Relaxed structures from a DFT study of Co(CO)3(NO) adsorbed on Si-terminated CoSi2(111) precovered with 3.6 CO per nm²

They can include metastable forms and reference structures, such as a clean host or a free molecule. Learned potentials proposed many of the starting structures, and made any amorphous part.

A slab (C7Co37NO8Si72), relaxed in rev-vdW-DF2 with the first 54 atoms held:
125
Lattice="11.3475 0 0 -5.6737 9.8272 0 0 0 30" pbc="T T F"
Si 0 2.184 6
Si 3.783 2.184 6
Si 7.565 2.184 6
Si -1.891 5.46 6
Si 1.891 5.46 6
Si 5.674 5.46 6
Si -3.782 8.735 6
Si 0 8.735 6
Si 3.783 8.735 6
Co 1.891 1.092 6.772
Co 5.674 1.092 6.772
Co 9.456 1.092 6.772
Co 0 4.368 6.772
Co 3.783 4.368 6.772
Co 7.565 4.368 6.772
Co -1.891 7.643 6.772
Co 1.891 7.643 6.772
Co 5.674 7.643 6.772
Si 0 0 7.544
Si 3.783 0 7.544
Si 7.565 0 7.544
Si -1.891 3.276 7.544
Si 1.891 3.276 7.544
Si 5.674 3.276 7.544
Si -3.783 6.552 7.544
Si 0 6.552 7.544
Si 3.783 6.552 7.544
Si 1.891 1.092 9.088
Si 5.674 1.092 9.088
Si 9.456 1.092 9.088
Si 0 4.368 9.088
Si 3.783 4.368 9.088
Si 7.565 4.368 9.088
Si -1.891 7.643 9.088
Si 1.891 7.643 9.088
Si 5.674 7.643 9.088
Co 0 0 9.861
Co 3.783 0 9.861
Co 7.565 0 9.861
Co -1.891 3.276 9.861
Co 1.891 3.276 9.861
Co 5.674 3.276 9.861
Co -3.783 6.552 9.861
Co 0 6.552 9.861
Co 3.783 6.552 9.861
Si 0 2.184 10.633
Si 3.783 2.184 10.633
Si 7.565 2.184 10.633
Si -1.891 5.46 10.633
Si 1.891 5.46 10.633
Si 5.674 5.46 10.633
Si -3.782 8.735 10.633
Si 0 8.735 10.633
Si 3.783 8.735 10.633
Si 7.537 0.016 12.177
Si -1.885 3.291 12.176
Si 1.878 3.3 12.167
Si 5.648 3.272 12.167
Si -0.034 6.549 12.162
Si -3.791 6.581 12.162
Si 3.787 6.55 12.167
Si -1.886 9.82 12.161
Si 5.661 9.814 12.177
Co 0.008 2.178 12.948
Co 3.752 2.179 12.947
Co 7.554 2.212 12.948
Co 1.878 5.488 12.945
Co 5.683 5.456 12.945
Co 3.751 8.73 12.949
Co -1.925 5.479 12.999
Co -0.013 8.716 12.997
Co -3.772 8.754 12.999
Si 1.879 1.101 13.721
Si 5.659 1.102 13.688
Si 9.443 1.1 13.686
Si -0.012 4.373 13.689
Si 3.769 4.376 13.68
Si 7.547 4.376 13.723
Si 1.877 7.649 13.721
Si 5.659 7.65 13.688
Si -1.906 7.651 13.753
Si 0.022 2.168 15.229
Si 3.713 2.199 15.219
Si 7.545 2.249 15.229
Si 5.671 5.432 15.217
Si 1.892 5.511 15.218
Si 3.711 8.724 15.23
Si -1.953 5.466 15.283
Si 0 8.718 15.281
Si -3.792 8.784 15.283
Co 5.652 1.11 15.995
Co 9.433 1.105 15.999
Co -0.021 4.377 15.998
Co 3.759 4.382 16.006
Co 5.643 7.655 15.997
Co 1.864 1.101 16.367
Co 7.545 4.379 16.364
Co -1.917 7.657 16.386
Co 1.863 7.662 16.364
Si 3.849 0.079 16.645
Si 7.548 0.127 16.645
Si -1.82 3.226 16.649
Si 5.562 3.24 16.642
Si 1.872 3.389 16.645
Si -0.013 6.455 16.641
Si 3.842 6.513 16.646
Si 7.44 6.608 16.641
Si 5.549 9.788 16.646
C 1.784 1.119 18.109
C 7.565 4.317 18.107
C -1.918 7.654 18.134
C 1.898 7.724 18.107
O 1.742 1.133 19.271
O 7.572 4.285 19.269
O -1.918 7.652 19.296
O 1.913 7.755 19.269
O 4.942 2.038 19.976
O 0.853 4.691 19.983
O 5.322 6.636 20.018
C 4.399 2.989 20.329
N 1.953 4.597 20.347
C 4.631 5.779 20.353
Co 3.519 4.462 20.854
C 3.765 4.427 22.635
O 3.896 4.407 23.776

A slab (C7Co37NO8Si72), relaxed in rev-vdW-DF2 with the first 54 atoms held:
125
Lattice="11.3475 0 0 -5.6737 9.8272 0 0 0 30" pbc="T T F"
Si 0 2.184 6
Si 3.783 2.184 6
Si 7.565 2.184 6
Si -1.891 5.46 6
Si 1.891 5.46 6
Si 5.674 5.46 6
Si -3.782 8.735 6
Si 0 8.735 6
Si 3.783 8.735 6
Co 1.891 1.092 6.772
Co 5.674 1.092 6.772
Co 9.456 1.092 6.772
Co 0 4.368 6.772
Co 3.783 4.368 6.772
Co 7.565 4.368 6.772
Co -1.891 7.643 6.772
Co 1.891 7.643 6.772
Co 5.674 7.643 6.772
Si 0 0 7.544
Si 3.783 0 7.544
Si 7.565 0 7.544
Si -1.891 3.276 7.544
Si 1.891 3.276 7.544
Si 5.674 3.276 7.544
Si -3.783 6.552 7.544
Si 0 6.552 7.544
Si 3.783 6.552 7.544
Si 1.891 1.092 9.088
Si 5.674 1.092 9.088
Si 9.456 1.092 9.088
Si 0 4.368 9.088
Si 3.783 4.368 9.088
Si 7.565 4.368 9.088
Si -1.891 7.643 9.088
Si 1.891 7.643 9.088
Si 5.674 7.643 9.088
Co 0 0 9.861
Co 3.783 0 9.861
Co 7.565 0 9.861
Co -1.891 3.276 9.861
Co 1.891 3.276 9.861
Co 5.674 3.276 9.861
Co -3.783 6.552 9.861
Co 0 6.552 9.861
Co 3.783 6.552 9.861
Si 0 2.184 10.633
Si 3.783 2.184 10.633
Si 7.565 2.184 10.633
Si -1.891 5.46 10.633
Si 1.891 5.46 10.633
Si 5.674 5.46 10.633
Si -3.782 8.735 10.633
Si 0 8.735 10.633
Si 3.783 8.735 10.633
Si 7.536 0.016 12.177
Si -1.885 3.291 12.176
Si 1.877 3.3 12.167
Si 5.647 3.272 12.167
Si -0.034 6.549 12.162
Si -3.791 6.581 12.162
Si 3.786 6.55 12.167
Si -1.887 9.82 12.161
Si 5.66 9.814 12.177
Co 0.008 2.178 12.948
Co 3.751 2.179 12.947
Co 7.553 2.212 12.948
Co 1.877 5.488 12.946
Co 5.682 5.456 12.945
Co 3.75 8.731 12.949
Co -1.925 5.479 12.999
Co -0.013 8.716 12.997
Co -3.773 8.754 12.999
Si 1.879 1.101 13.721
Si 5.659 1.102 13.688
Si 9.443 1.1 13.686
Si -0.012 4.373 13.689
Si 3.768 4.376 13.68
Si 7.547 4.377 13.723
Si 1.877 7.649 13.721
Si 5.658 7.65 13.688
Si -1.906 7.652 13.753
Si 0.021 2.169 15.229
Si 3.712 2.199 15.219
Si 7.544 2.249 15.229
Si 5.67 5.433 15.217
Si 1.891 5.511 15.218
Si 3.71 8.724 15.23
Si -1.954 5.466 15.283
Si -0.001 8.718 15.281
Si -3.792 8.785 15.283
Co 5.651 1.11 15.995
Co 9.432 1.106 15.999
Co -0.021 4.377 15.999
Co 3.758 4.382 16.006
Co 5.643 7.655 15.997
Co 1.863 1.101 16.366
Co 7.544 4.38 16.364
Co -1.918 7.657 16.386
Co 1.862 7.662 16.364
Si 3.848 0.079 16.645
Si 7.547 0.127 16.645
Si -1.821 3.226 16.649
Si 5.561 3.24 16.642
Si 1.872 3.388 16.646
Si -0.013 6.455 16.641
Si 3.841 6.513 16.646
Si 7.439 6.608 16.641
Si 5.548 9.787 16.645
C 1.775 1.116 18.108
C 7.558 4.32 18.107
C -1.918 7.654 18.134
C 1.894 7.729 18.106
O 1.727 1.128 19.27
O 7.559 4.29 19.27
O -1.917 7.651 19.296
O 1.906 7.763 19.269
O 4.88 2.051 19.956
O 0.796 4.719 19.987
O 5.273 6.644 20.028
C 4.339 3.001 20.316
N 1.896 4.617 20.347
C 4.58 5.788 20.359
Co 3.462 4.472 20.851
C 3.703 4.423 22.633
O 3.829 4.393 23.774

A slab (C7Co37NO8Si72), relaxed in rev-vdW-DF2 with the first 54 atoms held:
125
Lattice="11.3475 0 0 -5.6737 9.8272 0 0 0 30" pbc="T T F"
Si 0 2.184 6
Si 3.783 2.184 6
Si 7.565 2.184 6
Si -1.891 5.46 6
Si 1.891 5.46 6
Si 5.674 5.46 6
Si -3.782 8.735 6
Si 0 8.735 6
Si 3.783 8.735 6
Co 1.891 1.092 6.772
Co 5.674 1.092 6.772
Co 9.456 1.092 6.772
Co 0 4.368 6.772
Co 3.783 4.368 6.772
Co 7.565 4.368 6.772
Co -1.891 7.643 6.772
Co 1.891 7.643 6.772
Co 5.674 7.643 6.772
Si 0 0 7.544
Si 3.783 0 7.544
Si 7.565 0 7.544
Si -1.891 3.276 7.544
Si 1.891 3.276 7.544
Si 5.674 3.276 7.544
Si -3.783 6.552 7.544
Si 0 6.552 7.544
Si 3.783 6.552 7.544
Si 1.891 1.092 9.088
Si 5.674 1.092 9.088
Si 9.456 1.092 9.088
Si 0 4.368 9.088
Si 3.783 4.368 9.088
Si 7.565 4.368 9.088
Si -1.891 7.643 9.088
Si 1.891 7.643 9.088
Si 5.674 7.643 9.088
Co 0 0 9.861
Co 3.783 0 9.861
Co 7.565 0 9.861
Co -1.891 3.276 9.861
Co 1.891 3.276 9.861
Co 5.674 3.276 9.861
Co -3.783 6.552 9.861
Co 0 6.552 9.861
Co 3.783 6.552 9.861
Si 0 2.184 10.633
Si 3.783 2.184 10.633
Si 7.565 2.184 10.633
Si -1.891 5.46 10.633
Si 1.891 5.46 10.633
Si 5.674 5.46 10.633
Si -3.782 8.735 10.633
Si 0 8.735 10.633
Si 3.783 8.735 10.633
Si -0.008 0.029 12.162
Si 1.896 3.269 12.161
Si 5.645 3.292 12.178
Si 9.443 3.263 12.177
Si 3.756 6.548 12.167
Si -3.777 6.567 12.177
Si -0.013 6.576 12.167
Si -1.925 9.825 12.162
Si 1.895 9.825 12.167
Co 7.534 2.177 12.948
Co -1.883 5.455 12.946
Co 1.86 5.455 12.947
Co 5.661 5.489 12.948
Co 3.791 8.733 12.945
Co -0.014 8.764 12.946
Co 0.009 2.203 13
Co 3.769 2.165 12.996
Co -3.816 8.755 12.999
Si 5.659 1.097 13.722
Si 9.441 1.098 13.691
Si -0.012 4.378 13.722
Si 3.767 4.378 13.69
Si 7.552 4.375 13.682
Si -1.903 7.649 13.691
Si 1.878 7.652 13.679
Si 5.655 7.653 13.723
Si 1.876 1.1 13.752
Si 7.494 2.169 15.229
Si -1.87 5.447 15.228
Si 1.823 5.476 15.22
Si 5.651 5.528 15.232
Si 3.779 8.708 15.218
Si 0.002 8.786 15.219
Si -0.01 2.235 15.282
Si 3.78 2.168 15.28
Si -3.844 8.741 15.281
Co 9.426 1.104 16.003
Co 3.761 4.387 16
Co 7.542 4.381 15.99
Co -1.913 7.652 16.003
Co 1.867 7.659 16.002
Co 1.867 1.108 16.382
Co 5.645 1.11 16.364
Co -0.03 4.379 16.364
Co 5.655 7.658 16.362
Si 11.226 0.06 16.638
Si 9.327 3.238 16.641
Si 5.659 3.399 16.634
Si -3.714 6.499 16.649
Si -1.905 9.731 16.638
Si 1.957 3.359 16.65
Si 3.67 6.518 16.651
Si -0.018 6.665 16.651
Si 1.951 9.786 16.655
C 1.882 1.11 18.128
C 5.659 1.149 18.108
C -0.135 4.364 18.104
C 5.682 7.642 18.106
O 1.895 1.113 19.291
O 5.653 1.168 19.27
O -0.196 4.349 19.265
O 5.696 7.649 19.269
O 5.601 4.39 19.671
O 1.459 7.176 19.947
N 4.621 4.698 20.22
C 2.167 6.377 20.376
Co 3.28 5.151 21.07
C 2.131 3.847 21.547
O 1.417 3.008 21.866
C 3.655 5.903 22.655
O 3.921 6.384 23.662

A slab (C7Co37NO8Si72), relaxed in rev-vdW-DF2 with the first 54 atoms held:
125
Lattice="11.3475 0 0 -5.6737 9.8272 0 0 0 30" pbc="T T F"
Si 0 2.184 6
Si 3.783 2.184 6
Si 7.565 2.184 6
Si -1.891 5.46 6
Si 1.891 5.46 6
Si 5.674 5.46 6
Si -3.782 8.735 6
Si 0 8.735 6
Si 3.783 8.735 6
Co 1.891 1.092 6.772
Co 5.674 1.092 6.772
Co 9.456 1.092 6.772
Co 0 4.368 6.772
Co 3.783 4.368 6.772
Co 7.565 4.368 6.772
Co -1.891 7.643 6.772
Co 1.891 7.643 6.772
Co 5.674 7.643 6.772
Si 0 0 7.544
Si 3.783 0 7.544
Si 7.565 0 7.544
Si -1.891 3.276 7.544
Si 1.891 3.276 7.544
Si 5.674 3.276 7.544
Si -3.783 6.552 7.544
Si 0 6.552 7.544
Si 3.783 6.552 7.544
Si 1.891 1.092 9.088
Si 5.674 1.092 9.088
Si 9.456 1.092 9.088
Si 0 4.368 9.088
Si 3.783 4.368 9.088
Si 7.565 4.368 9.088
Si -1.891 7.643 9.088
Si 1.891 7.643 9.088
Si 5.674 7.643 9.088
Co 0 0 9.861
Co 3.783 0 9.861
Co 7.565 0 9.861
Co -1.891 3.276 9.861
Co 1.891 3.276 9.861
Co 5.674 3.276 9.861
Co -3.783 6.552 9.861
Co 0 6.552 9.861
Co 3.783 6.552 9.861
Si 0 2.184 10.633
Si 3.783 2.184 10.633
Si 7.565 2.184 10.633
Si -1.891 5.46 10.633
Si 1.891 5.46 10.633
Si 5.674 5.46 10.633
Si -3.782 8.735 10.633
Si 0 8.735 10.633
Si 3.783 8.735 10.633
Si 0.003 0.022 12.178
Si 3.768 0.008 12.15
Si 7.54 0 12.162
Si 1.874 3.262 12.178
Si 5.678 3.273 12.167
Si 9.431 3.291 12.173
Si -3.778 6.549 12.167
Si -0.013 6.573 12.162
Si 3.755 6.568 12.182
Co 3.789 2.177 12.947
Co 1.857 5.454 12.946
Co 5.665 5.465 12.909
Co -3.773 8.733 12.948
Co 3.771 8.768 12.946
Co -0.034 2.204 13.004
Co 7.554 2.168 13
Co -1.883 5.477 13
Co -0.035 8.756 12.992
Si 1.883 1.097 13.696
Si 5.656 1.101 13.725
Si 9.439 1.099 13.748
Si -0.015 4.379 13.748
Si 3.77 4.374 13.672
Si 7.547 4.378 13.696
Si -1.908 7.654 13.725
Si 1.878 7.651 13.679
Si 5.662 7.652 13.672
Si 3.81 2.197 15.221
Si 1.874 5.446 15.228
Si 5.627 5.487 15.169
Si -3.78 8.706 15.221
Si 3.786 8.758 15.228
Si -0.035 2.205 15.297
Si 7.511 2.17 15.284
Si -1.906 5.513 15.284
Si -0.07 8.776 15.267
Co 1.872 1.103 16.008
Co 3.757 4.379 15.994
Co 7.539 4.383 16.011
Co 1.867 7.658 15.981
Co 5.651 7.66 15.994
Co 5.655 1.106 16.378
Co 9.433 1.107 16.373
Co -0.024 4.381 16.373
Co -1.912 7.654 16.378
Si 1.97 3.238 16.65
Si 9.345 3.341 16.633
Si 0.073 6.615 16.628
Si 3.77 6.559 16.636
Si 1.873 9.733 16.628
Si -5.601 9.779 16.649
Si 3.67 0.065 16.659
Si 5.638 3.413 16.668
Si 7.428 6.514 16.669
C 9.469 1.071 18.118
C 5.686 1.176 18.124
C 0.03 4.368 18.118
C -1.956 7.592 18.124
O 9.478 1.047 19.281
O 5.708 1.214 19.285
O 0.06 4.372 19.281
O -1.976 7.553 19.285
O 1.235 8.041 19.846
O 3.59 4.007 19.928
O 5.904 8.115 19.924
C 3.587 5.083 20.334
C 2.158 7.521 20.292
C 4.983 7.561 20.332
Co 3.57 6.726 21.066
N 3.549 6.737 22.718
O 3.532 6.747 23.877

A slab (C4Co36O4Si72), relaxed in rev-vdW-DF2 with the first 54 atoms held:
116
Lattice="11.3475 0 0 -5.6737 9.8272 0 0 0 30" pbc="T T F"
Si 0 2.184 6
Si 3.783 2.184 6
Si 7.565 2.184 6
Si -1.891 5.46 6
Si 1.891 5.46 6
Si 5.674 5.46 6
Si -3.782 8.735 6
Si 0 8.735 6
Si 3.783 8.735 6
Co 1.891 1.092 6.772
Co 5.674 1.092 6.772
Co 9.456 1.092 6.772
Co 0 4.368 6.772
Co 3.783 4.368 6.772
Co 7.565 4.368 6.772
Co -1.891 7.643 6.772
Co 1.891 7.643 6.772
Co 5.674 7.643 6.772
Si 0 0 7.544
Si 3.783 0 7.544
Si 7.565 0 7.544
Si -1.891 3.276 7.544
Si 1.891 3.276 7.544
Si 5.674 3.276 7.544
Si -3.783 6.552 7.544
Si 0 6.552 7.544
Si 3.783 6.552 7.544
Si 1.891 1.092 9.088
Si 5.674 1.092 9.088
Si 9.456 1.092 9.088
Si 0 4.368 9.088
Si 3.783 4.368 9.088
Si 7.565 4.368 9.088
Si -1.891 7.643 9.088
Si 1.891 7.643 9.088
Si 5.674 7.643 9.088
Co 0 0 9.861
Co 3.783 0 9.861
Co 7.565 0 9.861
Co -1.891 3.276 9.861
Co 1.891 3.276 9.861
Co 5.674 3.276 9.861
Co -3.783 6.552 9.861
Co 0 6.552 9.861
Co 3.783 6.552 9.861
Si 0 2.184 10.633
Si 3.783 2.184 10.633
Si 7.565 2.184 10.633
Si -1.891 5.46 10.633
Si 1.891 5.46 10.633
Si 5.674 5.46 10.633
Si -3.782 8.735 10.633
Si 0 8.735 10.633
Si 3.783 8.735 10.633
Si 7.537 0.016 12.177
Si -1.886 3.29 12.177
Si 1.878 3.3 12.167
Si 5.648 3.272 12.167
Si -0.033 6.549 12.162
Si 3.786 6.55 12.167
Si -3.791 6.58 12.162
Si -1.886 9.821 12.161
Si 5.661 9.814 12.177
Co 0.009 2.179 12.947
Co 3.753 2.18 12.947
Co 7.553 2.212 12.948
Co 1.878 5.487 12.946
Co 5.682 5.457 12.946
Co 3.752 8.73 12.949
Co -1.924 5.479 12.997
Co -0.012 8.717 12.996
Co -3.773 8.753 12.998
Si 1.88 1.102 13.721
Si 5.659 1.103 13.691
Si 9.443 1.1 13.685
Si -0.011 4.373 13.69
Si 3.769 4.376 13.682
Si 7.547 4.376 13.723
Si 1.878 7.648 13.722
Si 5.658 7.649 13.691
Si -1.905 7.652 13.751
Si 0.023 2.17 15.229
Si 3.715 2.202 15.219
Si 7.543 2.249 15.23
Si 5.668 5.432 15.218
Si 1.893 5.509 15.218
Si 3.712 8.723 15.23
Si -1.952 5.465 15.279
Si 0.002 8.719 15.279
Si -3.793 8.784 15.279
Co 5.653 1.111 16.002
Co 9.433 1.105 15.997
Co -0.021 4.376 16.002
Co 3.758 4.382 16.008
Co 5.644 7.655 16.003
Co 1.865 1.101 16.359
Co 7.545 4.38 16.356
Co -1.917 7.657 16.378
Co 1.864 7.66 16.358
Si 3.848 0.077 16.637
Si 7.55 0.124 16.643
Si -1.822 3.225 16.645
Si -0.014 6.456 16.636
Si 7.442 6.608 16.634
Si 5.55 9.791 16.642
Si 5.561 3.241 16.652
Si 1.872 3.389 16.652
Si 3.843 6.512 16.653
C 1.813 1.097 18.104
C 7.575 4.342 18.101
C -1.92 7.659 18.127
C 1.884 7.707 18.102
O 1.791 1.089 19.265
O 7.592 4.33 19.262
O -1.923 7.661 19.288
O 1.886 7.729 19.264
